Relaxed crystal structures

Al5O3(PO4)3 (C2), relaxed in r2SCAN:
{"group": "C2", "cell": {"a": 8.851, "b": 5.046, "c": 13.35, "beta": 99.77}, "sites": [["Al", "2a", 0, 0, 0], ["Al", "4c", 0.3441, -0.0041, 0.0513], ["Al", "4c", 0.2009, 0.5297, 0.3617], ["P", "4c", 0.1922, 0.0294, 0.2238], ["P", "2b", 0, 0.231, 0.5], ["O", "2a", 0, 0.3658, 0], ["O", "4c", 0.1775, -0.1706, -0.0121], ["O", "4c", 0.3387, -0.044, 0.1803], ["O", "4c", 0.0539, 0.0008, 0.1391], ["O", "4c", 0.2113, 0.3154, 0.2609], ["O", "4c", 0.1723, -0.1513, 0.3121], ["O", "4c", 0.3701, 0.5502, 0.45], ["O", "4c", 0.0543, 0.4103, 0.4209]]}

Al7O3(PO4)5 (C2), relaxed in r2SCAN:
{"group": "C2", "cell": {"a": 8.63, "b": 5.09, "c": 20.585, "beta": 97.39}, "sites": [["Al", "2a", 0, 0, 0], ["Al", "4c", 0.1753, -0.5019, 0.0344], ["Al", "4c", 0.4187, 0.1621, 0.2325], ["Al", "4c", 0.2381, 0.8671, 0.4107], ["P", "4c", 0.1572, -0.1328, 0.1434], ["P", "4c", 0.1792, 0.3669, 0.322], ["P", "2b", 0, 0.6585, 0.5], ["O", "2a", 0, 0.3546, 0], ["O", "4c", 0.1714, -0.1962, -0.0114], ["O", "4c", 0.187, -0.4086, 0.116], ["O", "4c", 0.072, 0.0343, 0.0885], ["O", "4c", 0.3155, -0.0119, 0.1682], ["O", "4c", 0.06, -0.1531, 0.2001], ["O", "4c", 0.5165, -0.0423, 0.2923], ["O", "4c", 0.2872, 0.3542, 0.2687], ["O", "4c", 0.162, 0.0953, 0.3519], ["O", "4c", 0.2497, 0.5598, 0.3747], ["O", "4c", 0.1193, 0.8352, 0.4727], ["O", "4c", -0.0801, 0.4829, 0.4454]]}

Al3O3(PO4) (P31m), relaxed in r2SCAN:
{"group": "P31m", "cell": {"a": 4.752, "c": 6.513}, "sites": [["Al", "2b", "1/3", "2/3", 0], ["Al", "1a", 0, 0, 0.762], ["P", "1a", 0, 0, 0.2642], ["O", "1a", 0, 0, 0.4947], ["O", "3c", 0.3115, 0, 0.1853], ["O", "3c", 0.6553, 0, 0.8625]]}

Al7O3(PO4)5 (P1), relaxed in r2SCAN:
{"group": "P1", "cell": {"a": 5.102, "b": 5.192, "c": 22.679, "alpha": 95.9, "beta": 86.5, "gamma": 119.43}, "sites": [["Al", "1a", 0.333, 0, 0.001], ["Al", "1a", 0.9997, 0.3422, 0.0325], ["Al", "1a", 0.6706, 0.6836, 0.0326], ["Al", "1a", 0.0287, 0.1058, 0.2638], ["Al", "1a", 0.3347, 0.8255, 0.4473], ["Al", "1a", 0.6453, 0.547, 0.6308], ["Al", "1a", 0.9505, 0.2652, 0.8141], ["P", "1a", 0.0636, 0.052, 0.1244], ["P", "1a", 0.3569, 0.7859, 0.3089], ["P", "1a", 0.6629, 0.506, 0.4925], ["P", "1a", 0.9735, 0.2274, 0.676], ["P", "1a", 0.281, 0.9473, 0.8594], ["O", "1a", 0.97, 0.9994, 1.0007], ["O", "1a", 0.6876, 0.3587, 1.0093], ["O", "1a", 0.3323, 0.6488, 0.0098], ["O", "1a", 0.3129, 0.0376, 0.0856], ["O", "1a", 1.0346, 0.3205, 0.108], ["O", "1a", 0.7611, 0.7678, 0.108], ["O", "1a", 0.1274, 0.0796, 0.1894], ["O", "1a", 0.4366, 0.799, 0.3733], ["O", "1a", 0.125, 0.4697, 0.2874], ["O", "1a", 0.6417, 0.8845, 0.2708], ["O", "1a", 0.2239, -0.0097, 0.3045], ["O", "1a", 0.7466, 0.5207, 0.5567], ["O", "1a", 0.4308, 0.1894, 0.4714], ["O", "1a", 0.9462, 0.6048, 0.4538], ["O", "1a", 0.5281, 0.7093, 0.4886], ["O", "1a", 0.0568, 0.2423, 0.7403], ["O", "1a", 0.7413, 0.9108, 0.6549], ["O", "1a", 0.257, 0.3258, 0.6373], ["O", "1a", 0.8393, 0.431, 0.6719], ["O", "1a", 0.3728, 0.9662, 0.9229], ["O", "1a", 0.0482, 0.6287, 0.8392], ["O", "1a", 0.5605, 1.0469, 0.8192], ["O", "1a", 0.1411, 0.1469, 0.8558]]}

Al7O3(PO4)5 (P1), relaxed in r2SCAN:
{"group": "P1", "cell": {"a": 4.826, "b": 4.876, "c": 23.322, "alpha": 90, "beta": 90.05, "gamma": 119.7}, "sites": [["Al", "1a", 0.3333, 0.6667, 0], ["Al", "1a", 0.6649, 0.3304, 0], ["Al", "1a", -0.0006, -0.0016, 0.9357], ["Al", "1a", 0.8862, 0.9704, 0.2096], ["Al", "1a", 0.2276, 0.6278, 0.3905], ["Al", "1a", 0.9048, 0.9711, 0.5723], ["Al", "1a", 0.2221, 0.6282, 0.7536], ["P", "1a", -0.0063, -0.0009, 0.0735], ["P", "1a", 0.213, 0.6243, 0.2565], ["P", "1a", 0.9008, 0.9745, 0.4378], ["P", "1a", 0.2312, 0.6245, 0.6197], ["P", "1a", 0.8941, 0.974, 0.8003], ["O", "1a", 0.6526, -0.0014, 0.9627], ["O", "1a", -0.0032, 0.6545, 0.9635], ["O", "1a", 0.3407, 0.3425, 0.9635], ["O", "1a", 0.3018, -0.0007, 0.0523], ["O", "1a", -0.0088, 0.3038, 0.0523], ["O", "1a", 0.6863, 0.6942, 0.0523], ["O", "1a", -0.0024, -0.0002, 0.1384], ["O", "1a", 0.4898, 0.6818, 0.217], ["O", "1a", 0.1366, 0.8914, 0.2513], ["O", "1a", 0.9206, 0.3173, 0.2372], ["O", "1a", 0.302, 0.6023, 0.3184], ["O", "1a", 0.1268, 0.9202, 0.3997], ["O", "1a", 0.5594, 0.7038, 0.4311], ["O", "1a", 0.9148, 0.2802, 0.4179], ["O", "1a", 0.0036, -0.0027, 0.5002], ["O", "1a", 0.5121, 0.6773, 0.5819], ["O", "1a", 0.1619, 0.8955, 0.6125], ["O", "1a", 0.9392, 0.3182, 0.5999], ["O", "1a", 0.3101, 0.6033, 0.6822], ["O", "1a", 0.1082, 0.9126, 0.7602], ["O", "1a", 0.5489, 0.7078, 0.7963], ["O", "1a", 0.9085, 0.2801, 0.7807], ["O", "1a", 0.0114, -0.0002, 0.8616]]}

Al6O3(PO4)4 (C2), relaxed in r2SCAN:
{"group": "C2", "cell": {"a": 8.837, "b": 5.012, "c": 16.853, "beta": 93.72}, "sites": [["Al", "2a", 0, 0, 0], ["Al", "4c", -0.1615, -0.4964, 0.0412], ["Al", "4c", 0.2439, -0.3921, 0.2828], ["Al", "2b", 0, 0.8199, 0.5], ["P", "4c", -0.0345, -0.1898, 0.1752], ["P", "4c", 0.2231, 0.1095, 0.3917], ["O", "2a", 0, 0.3614, 0], ["O", "4c", -0.1791, -0.1856, -0.0101], ["O", "4c", -0.1454, -0.4074, 0.1413], ["O", "4c", -0.0074, 0.0089, 0.1088], ["O", "4c", 0.1111, -0.3334, 0.204], ["O", "4c", -0.0985, -0.0411, 0.2443], ["O", "4c", 0.1874, -0.6186, 0.3538], ["O", "4c", 0.2753, -0.0859, 0.3294], ["O", "4c", 0.5775, 0.5118, 0.4265], ["O", "4c", 0.3504, 0.1321, 0.4573]]}

Al6O3(PO4)4 (C2), relaxed in PBE0:
{"group": "C2", "cell": {"a": 8.908, "b": 5.034, "c": 16.991, "beta": 93.82}, "sites": [["Al", "2a", 0, 0, 0], ["Al", "4c", -0.1614, -0.4949, 0.0398], ["Al", "4c", 0.2398, -0.3991, 0.2818], ["Al", "2b", 0, 0.8236, 0.5], ["P", "4c", -0.0371, -0.1898, 0.1737], ["P", "4c", 0.2261, 0.1029, 0.3912], ["O", "2a", 0, 0.3613, 0], ["O", "4c", -0.1795, -0.183, -0.0097], ["O", "4c", -0.1441, -0.4083, 0.139], ["O", "4c", -0.0063, 0.0043, 0.1078], ["O", "4c", 0.1057, -0.3291, 0.2058], ["O", "4c", -0.106, -0.0397, 0.24], ["O", "4c", 0.1875, -0.6343, 0.35], ["O", "4c", 0.274, -0.1024, 0.3318], ["O", "4c", 0.5848, 0.5127, 0.4296], ["O", "4c", 0.3561, 0.1367, 0.4534]]}
